Relaxed point defects in Mg2TiGeO6 (R3)

Each is one defect in a periodic cell, named by the atoms that it adds and removes. Nearby atoms may have rearranged, and its site needn't be the most stable one. Unless it was free, the lattice is the bulk crystal's, which may come from another functional.

One interstitial F atom (FGe8Mg16O48Ti8, charge +1), loosely relaxed in r2SCAN:
81
Lattice="5.0081 8.6743 0 10.0162 0 0 5.0081 -2.8914 -9.1794" pbc="T T T"
Mg 15.034 0.058 -8.889
Mg 17.502 4.416 -8.903
Mg 10.001 0.024 -8.849
Mg 12.513 4.358 -8.829
O 8.418 2.405 -8.531
O 6.003 -1.465 -7.983
O 11.038 -1.484 -7.91
O 8.214 -0.147 -7.878
O 13.239 -0.101 -7.935
O 10.828 1.658 -7.919
O 15.809 1.657 -7.882
O 13.53 2.859 -7.904
O 15.727 4.23 -7.915
O 13.31 5.971 -7.89
O 18.341 6 -7.898
O 10.66 4.221 -7.822
O 8.351 3.284 -7.368
Ti 10.062 5.922 -7.158
Ti 12.583 1.429 -7.12
Ti 7.485 1.452 -7.067
Ti 15.04 5.79 -7.119
Ge 7.577 -1.426 -6.6
Ge 12.518 -1.442 -6.612
Ge 10.146 2.823 -6.619
Ge 15.024 2.91 -6.594
O 4.156 -1.607 -5.755
O 6.861 0.067 -5.754
O 11.87 0.07 -5.752
O 11.539 5.936 -5.765
O 9.179 -1.613 -5.72
O 9.095 1.589 -5.746
O 14.045 1.573 -5.747
O 11.686 2.755 -5.707
O 14.377 4.415 -5.738
O 16.578 5.905 -5.74
O 6.588 2.696 -5.647
F 9.363 4.444 -5.551
Mg 5.019 0.034 -4.886
Mg 10.04 0.011 -4.871
Mg 12.545 4.383 -4.888
Mg 7.424 4.341 -4.823
Mg 7.512 1.462 -4.216
Mg 12.531 1.468 -4.248
Mg 15.03 5.82 -4.248
Mg 10.029 5.86 -4.191
O 13.319 3.099 -3.35
O 11.021 4.3 -3.359
O 3.518 -0.035 -3.328
O 8.537 -0.03 -3.335
O 5.704 1.343 -3.316
O 10.728 1.346 -3.323
O 8.313 3.107 -3.334
O 6.018 4.329 -3.302
O 8.215 5.695 -3.322
O 13.217 5.693 -3.348
O 15.83 7.433 -3.306
O 10.825 7.471 -3.344
Ti 5.001 2.915 -2.543
Ti 10.024 2.912 -2.539
Ti 7.527 7.263 -2.516
Ti 12.521 7.257 -2.548
Ge 12.507 4.368 -2.053
Ge 5.016 0.037 -2.019
Ge 10.019 0.027 -2.021
Ge 7.525 4.365 -2.016
O 6.652 -0.134 -1.161
O 4.348 1.532 -1.153
O 9.351 1.533 -1.168
O 11.555 3.048 -1.165
O 4.139 4.161 -1.223
O 9.157 4.189 -1.161
O 11.795 5.885 -1.243
O 14.054 7.375 -1.151
O 1.622 -0.16 -1.129
O 6.544 3.054 -1.148
O 6.893 5.871 -1.136
O 9.055 7.392 -1.148
Mg 5.059 5.786 -0.449
Mg 2.513 1.478 -0.321
Mg 7.514 1.493 -0.318
Mg 10.008 5.819 -0.307

One interstitial F atom (FGe8Mg16O48Ti8, charge +3), loosely relaxed in r2SCAN:
81
Lattice="5.0081 8.6743 0 10.0162 0 0 5.0081 -2.8914 -9.1794" pbc="T T T"
O 8.067 2.399 -8.964
Mg 10.033 -0.013 -8.874
Mg 15.04 0.037 -8.892
Mg 12.497 4.374 -8.815
Mg 17.382 4.696 -8.797
O 10.759 1.668 -7.971
O 6.022 -1.455 -7.95
O 11.048 -1.504 -7.915
O 8.226 -0.116 -7.877
O 13.233 -0.078 -7.937
O 15.745 1.633 -7.869
O 13.486 2.889 -7.865
O 15.651 4.255 -7.89
O 13.29 5.984 -7.866
O 18.36 6.066 -7.867
O 10.555 4.199 -7.831
O 8.06 3.144 -7.743
Ti 7.375 1.363 -7.068
Ti 12.568 1.433 -7.128
Ti 15.02 5.823 -7.071
Ti 10.063 5.937 -7.125
Ge 7.561 -1.45 -6.593
Ge 12.516 -1.424 -6.589
Ge 10.166 2.816 -6.637
Ge 14.992 2.94 -6.549
O 11.856 0.087 -5.759
O 9.034 1.666 -5.824
O 4.159 -1.613 -5.724
O 9.148 -1.596 -5.688
O 6.842 0.054 -5.736
O 14.034 1.57 -5.75
O 6.592 2.717 -5.68
O 11.672 2.743 -5.706
F 9.289 4.384 -5.652
O 14.366 4.444 -5.694
O 11.518 5.917 -5.738
O 16.567 5.928 -5.726
Mg 5.005 0.034 -4.869
Mg 10.033 0.044 -4.898
Mg 12.536 4.368 -4.911
Mg 7.432 4.367 -4.832
Mg 12.544 1.434 -4.253
Mg 7.518 1.515 -4.249
Mg 15.03 5.821 -4.212
Mg 10.052 5.861 -4.166
O 8.542 0.008 -3.395
O 13.377 3.059 -3.411
O 3.555 -0.064 -3.327
O 5.743 1.293 -3.34
O 10.736 1.348 -3.33
O 8.347 3.116 -3.346
O 6.049 4.324 -3.313
O 11.067 4.326 -3.308
O 8.234 5.686 -3.325
O 15.834 7.446 -3.277
O 13.209 5.694 -3.223
O 10.872 7.383 -3.21
Ti 5.095 2.869 -2.571
Ti 10.027 2.914 -2.535
Ti 7.555 7.249 -2.509
Ti 12.645 7.375 -2.541
Ge 12.612 4.207 -2.152
Ge 5.032 0.004 -2.009
Ge 10.107 0.053 -2.003
Ge 7.552 4.375 -2.023
O 4.215 4.106 -1.267
O 6.693 -0.112 -1.167
O 4.388 1.513 -1.166
O 9.388 1.542 -1.17
O 6.581 3.046 -1.176
O 11.605 3.027 -1.175
O 9.185 4.193 -1.158
O 1.672 -0.157 -1.106
O 6.917 5.87 -1.134
O 9.079 7.369 -1.124
O 14.071 7.429 -1.139
O 12.032 5.757 -0.781
Mg 5.075 5.79 -0.496
Mg 2.558 1.468 -0.311
Mg 7.555 1.554 -0.328
Mg 9.921 5.802 -0.191

One interstitial F atom (FGe8Mg16O48Ti8, atomic moments summing to 0.9 μB), loosely relaxed in r2SCAN:
81
Lattice="5.0081 8.6743 0 10.0162 0 0 5.0081 -2.8914 -9.1794" pbc="T T T"
Mg 10.012 -0.002 -8.895
Mg 14.986 -0.003 -8.926
Mg 17.501 4.318 -8.893
Mg 12.481 4.382 -8.91
F 13.337 2.021 -8.779
O 5.996 -1.51 -7.977
O 11.005 -1.522 -7.977
O 8.182 -0.111 -7.985
O 8.491 2.815 -7.971
O 10.68 4.193 -7.974
O 15.652 4.185 -7.958
O 18.311 5.922 -7.965
O 13.314 6.001 -7.973
O 13.21 -0.2 -7.905
O 10.794 1.623 -7.931
O 15.742 1.658 -7.948
O 13.274 3.317 -7.335
Ti 7.478 1.432 -7.182
Ti 10.004 5.767 -7.177
Ti 15.014 5.804 -7.159
Ti 12.5 1.434 -7.108
Ge 7.495 -1.451 -6.674
Ge 12.535 -1.464 -6.662
Ge 9.985 2.863 -6.653
Ge 15.052 2.92 -6.572
O 4.142 -1.656 -5.779
O 9.131 -1.61 -5.801
O 6.82 0.043 -5.806
O 11.856 0.045 -5.793
O 9.006 1.531 -5.809
O 14.064 1.548 -5.778
O 6.659 2.709 -5.778
O 9.344 4.374 -5.801
O 11.557 5.88 -5.81
O 16.557 5.905 -5.799
O 11.564 2.647 -5.694
O 14.424 4.43 -5.679
Mg 7.515 4.336 -4.952
Mg 12.517 4.309 -4.96
Mg 5 -0.032 -4.931
Mg 10.011 -0.001 -4.945
Mg 7.501 1.419 -4.319
Mg 12.52 1.418 -4.272
Mg 10.023 5.76 -4.319
Mg 15.027 5.79 -4.278
O 3.517 -0.077 -3.363
O 8.508 -0.077 -3.381
O 5.707 1.299 -3.371
O 10.716 1.269 -3.379
O 8.306 3.043 -3.436
O 13.334 3.05 -3.374
O 6.024 4.253 -3.386
O 11.061 4.262 -3.421
O 8.197 5.658 -3.413
O 13.224 5.651 -3.366
O 10.803 7.382 -3.363
O 15.814 7.403 -3.386
Ti 10.024 2.875 -2.658
Ti 5.02 2.866 -2.574
Ti 7.489 7.202 -2.589
Ti 12.522 7.213 -2.579
Ge 4.994 -0.028 -2.064
Ge 10.007 -0.003 -2.071
Ge 7.513 4.32 -2.119
Ge 12.53 4.315 -2.088
O 9.227 4.144 -1.419
O 6.797 5.837 -1.277
O 1.625 -0.178 -1.206
O 6.622 -0.206 -1.191
O 4.348 1.485 -1.201
O 9.335 1.501 -1.223
O 6.567 3.006 -1.202
O 11.548 3 -1.225
O 4.143 4.141 -1.207
O 11.874 5.815 -1.204
O 9.028 7.314 -1.184
O 14.047 7.346 -1.203
Mg 7.504 1.42 -0.351
Mg 2.494 1.455 -0.365
Mg 10.049 5.739 -0.431
Mg 4.991 5.772 -0.358

One interstitial F atom (FGe8Mg16O48Ti8, charge +2, atomic moments summing to 0.9 μB), loosely relaxed in r2SCAN:
81
Lattice="5.0081 8.6743 0 10.0162 0 0 5.0081 -2.8914 -9.1794" pbc="T T T"
Mg 15.217 -0.092 -9.052
Mg 10.068 0.039 -8.923
Mg 12.557 4.341 -8.902
Mg 17.561 4.369 -8.882
O 12.997 0.303 -8.718
F 15.931 1.54 -8.157
O 6.097 -1.512 -7.99
O 8.254 -0.092 -7.978
O 8.54 2.864 -7.971
O 10.749 4.249 -7.977
O 13.373 5.981 -7.985
O 18.364 6.084 -7.96
O 11.133 -1.444 -7.945
O 10.822 1.677 -7.94
O 13.649 2.844 -7.92
O 15.754 4.211 -7.916
O 13.777 0.017 -7.592
Ti 10.081 5.813 -7.162
Ti 15.055 5.845 -7.19
Ti 7.666 1.453 -7.102
Ti 12.532 1.525 -7.097
Ge 7.549 -1.427 -6.676
Ge 10.055 2.945 -6.7
Ge 12.538 -1.55 -6.551
Ge 14.978 3.043 -6.536
O 6.632 2.701 -5.867
O 9.19 -1.568 -5.828
O 6.865 0.086 -5.832
O 11.929 0.053 -5.846
O 9.082 1.589 -5.801
O 11.689 2.748 -5.812
O 9.378 4.408 -5.812
O 14.329 4.516 -5.759
O 11.577 5.936 -5.799
O 16.557 5.859 -5.753
O 4.167 -1.632 -5.745
O 14.098 1.666 -5.703
Mg 5.039 0.024 -4.93
Mg 10.067 0.008 -4.942
Mg 7.542 4.308 -4.946
Mg 12.516 4.386 -4.904
Mg 7.518 1.423 -4.27
Mg 12.582 1.47 -4.266
Mg 10.031 5.803 -4.289
Mg 15.031 5.806 -4.287
O 3.537 -0.054 -3.378
O 8.547 -0.06 -3.376
O 5.727 1.32 -3.381
O 10.748 1.324 -3.443
O 8.334 3.07 -3.406
O 13.33 3.111 -3.387
O 6.035 4.278 -3.42
O 11.028 4.298 -3.374
O 8.229 5.658 -3.376
O 13.229 5.677 -3.364
O 10.837 7.422 -3.375
O 15.847 7.422 -3.385
Ti 10.055 2.859 -2.665
Ti 5.015 2.898 -2.604
Ti 7.537 7.239 -2.572
Ti 12.533 7.226 -2.569
Ge 5.028 0.001 -2.088
Ge 10.039 -0.019 -2.087
Ge 12.55 4.345 -2.067
Ge 7.505 4.355 -2.129
O 9.387 1.51 -1.251
O 6.54 3.012 -1.288
O 11.606 2.968 -1.267
O 1.652 -0.171 -1.221
O 6.637 -0.211 -1.189
O 4.4 1.51 -1.21
O 4.167 4.172 -1.214
O 9.176 4.197 -1.234
O 6.882 5.837 -1.203
O 11.877 5.829 -1.188
O 9.056 7.37 -1.2
O 14.066 7.371 -1.188
Mg 7.505 1.395 -0.492
Mg 2.589 1.421 -0.391
Mg 5.03 5.799 -0.385
Mg 10.042 5.849 -0.364

One interstitial F atom (FGe19Mg38O114Ti19, charge -1), loosely relaxed in r2SCAN:
191
Lattice="7.5122 10.12 4.5897 12.5203 -1.4457 -4.5897 -5.0081 11.5658 -4.5897" pbc="T T T"
O 5.809 10.299 -7.951
O 8.519 11.509 -7.954
O 8.202 8.552 -7.949
Ti 7.51 10.124 -7.151
Ge 5.013 11.576 -6.65
Ge 10.01 11.578 -6.65
Ge 7.504 7.225 -6.645
O 6.537 14.474 -5.92
O 9.347 4.393 -5.783
O 6.536 5.9 -5.777
O 11.547 5.906 -5.787
O 4.136 7.054 -5.769
O 9.14 7.055 -5.781
O 6.844 8.731 -5.776
O 11.856 8.731 -5.779
O 9.047 10.245 -5.781
O 4.05 10.262 -5.767
O 1.632 11.409 -5.77
O 6.646 11.394 -5.78
O 11.641 11.388 -5.777
O 4.334 13.072 -5.793
O 9.344 13.084 -5.786
O 11.551 14.568 -5.793
O 1.882 8.775 -5.707
Mg 7.507 4.336 -4.927
Mg 12.519 4.338 -4.938
Mg 0.009 8.675 -4.934
Mg 5.004 8.685 -4.923
Mg 10.014 8.68 -4.931
Mg 2.504 13.021 -4.926
Mg 7.523 13.005 -4.887
Mg 12.511 13.009 -4.926
Mg 10.015 17.364 -4.888
F 7.519 15.902 -4.43
Mg 12.516 1.443 -4.3
Mg 5.008 5.785 -4.294
Mg 10.014 5.787 -4.299
Mg -2.508 10.12 -4.294
Mg 2.507 10.137 -4.277
Mg 7.508 10.111 -4.295
Mg 12.518 10.123 -4.292
Mg 10.022 14.448 -4.3
Mg 4.996 14.457 -4.3
Mg 12.528 18.797 -4.294
O 8.519 -0.057 -3.355
O 10.694 1.306 -3.399
O 8.289 3.075 -3.367
O 13.328 3.073 -3.403
O 6.012 4.287 -3.358
O 11.019 4.269 -3.402
O 3.202 5.663 -3.362
O 8.209 5.662 -3.364
O 13.209 5.671 -3.404
O 0.798 7.41 -3.361
O 5.807 7.414 -3.359
O 10.806 7.434 -3.399
O -1.499 8.618 -3.361
O 3.517 8.623 -3.352
O 8.516 8.613 -3.362
O 13.541 8.632 -3.368
O 0.693 10.002 -3.354
O 5.704 10.005 -3.355
O 10.713 9.999 -3.355
O -1.713 11.739 -3.358
O 13.323 11.744 -3.361
O 3.303 11.755 -3.355
O 1.003 12.95 -3.361
O 11.029 12.94 -3.355
O 6.024 12.959 -3.369
O -1.802 14.317 -3.367
O 3.186 14.339 -3.356
O 13.207 14.333 -3.356
O 10.803 16.088 -3.369
O 15.812 16.085 -3.352
O 13.522 17.288 -3.355
O 8.311 11.688 -3.33
O 10.76 18.703 -3.33
O 8.336 14.195 -3.199
O 5.623 16.044 -3.204
O 8.576 17.473 -3.2
Ti 5.011 2.895 -2.56
Ti 10.023 2.882 -2.601
Ti 15.027 2.904 -2.601
Ti -2.508 7.229 -2.563
Ti 2.503 7.231 -2.563
Ti 7.514 7.227 -2.561
Ti 12.507 7.226 -2.601
Ti -0.007 11.568 -2.561
Ti 5.019 11.587 -2.567
Ti 15.024 11.561 -2.56
Ti 7.512 15.903 -2.611
Ti 12.495 15.903 -2.568
Ti 10.013 11.558 -2.546
Ti 2.498 15.909 -2.546
Ti 10.023 20.243 -2.546
Ge 5.014 -0.002 -2.058
Ge 2.504 4.337 -2.064
Ge 7.522 4.335 -2.061
Ge 12.519 4.337 -2.062
Ge -0.001 8.676 -2.063
Ge 5.007 8.682 -2.056
Ge 10.02 8.664 -2.062
Ge 15.014 8.666 -2.062
Ge 2.501 13.018 -2.058
Ge 12.514 13.007 -2.058
Ge 17.526 13.012 -2.063
Ge -0.012 17.35 -2.061
Ge 7.544 13.006 -2.004
Ge 4.986 17.322 -2.007
Ge 10.002 17.381 -2.005
O 14.246 4.211 -1.335
O 11.768 5.894 -1.331
O 4.345 1.5 -1.19
O 1.537 3.008 -1.194
O 6.543 3.018 -1.187
O -0.873 4.158 -1.197
O 4.135 4.161 -1.189
O 9.16 4.16 -1.196
O 1.843 5.84 -1.197
O 6.851 5.836 -1.191
O 16.857 5.843 -1.191
O 9.046 7.341 -1.191
O 14.044 7.335 -1.196
O 4.042 7.35 -1.191
O 1.633 8.503 -1.195
O 6.641 8.501 -1.187
O 11.655 8.504 -1.204
O 16.65 8.497 -1.192
O 4.344 10.182 -1.187
O 9.364 10.155 -1.177
O 14.364 10.172 -1.187
O 1.535 11.689 -1.191
O 6.542 11.684 -1.178
O 11.566 11.676 -1.18
O 16.558 11.687 -1.189
O 4.137 12.841 -1.189
O 14.149 12.835 -1.191
O 1.823 14.505 -1.181
O 6.844 14.515 -1.179
O 11.85 14.513 -1.19
O 9.047 16.02 -1.179
O 1.607 17.173 -1.178
O 6.642 17.175 -1.179
O 4.341 18.851 -1.18
O 6.545 20.356 -1.19
O 9.16 12.776 -1.117
O 3.98 16.038 -1.119
Mg 2.506 1.444 -0.337
Mg 5.012 5.781 -0.341
Mg 10.002 5.776 -0.299
Mg 2.503 10.124 -0.338
Mg 7.521 10.117 -0.334
Mg 12.526 10.114 -0.336
Mg 17.522 10.117 -0.341
Mg 10.01 14.449 -0.344
Mg 5.002 14.466 -0.343
Mg 2.495 18.788 -0.333
Mg 5.01 2.891 0.298
Mg 2.507 7.228 0.29
Mg 7.504 7.236 0.295
Mg 12.523 7.24 0.29
Mg 5.008 11.564 0.296
Mg 10.027 11.554 0.313
Mg 15.021 11.564 0.298
Mg 2.486 15.899 0.313
Mg 7.51 15.903 0.273
O 5.806 4.516 1.234
O 3.538 5.718 1.19
O 5.703 7.112 1.228
O 10.712 7.098 1.22
O 3.3 8.853 1.225
O 8.314 8.852 1.234
O 13.327 8.866 1.235
O 6.019 10.058 1.23
O 11.031 10.055 1.234
O 3.208 11.444 1.232
O 8.211 11.436 1.238
O 13.215 11.451 1.228
O 5.805 13.189 1.229
O 10.817 13.193 1.236
O 3.51 14.396 1.236
O 8.52 14.398 1.229
O 5.702 15.782 1.229
O 8.47 5.752 1.259
Ti 5.003 8.673 2.029
Ti 10.027 8.654 2.023
Ti 7.513 13.01 2.026
Ge 7.517 10.117 2.534
O 6.543 8.792 3.403
O 9.148 9.941 3.402
O 6.846 11.618 3.399
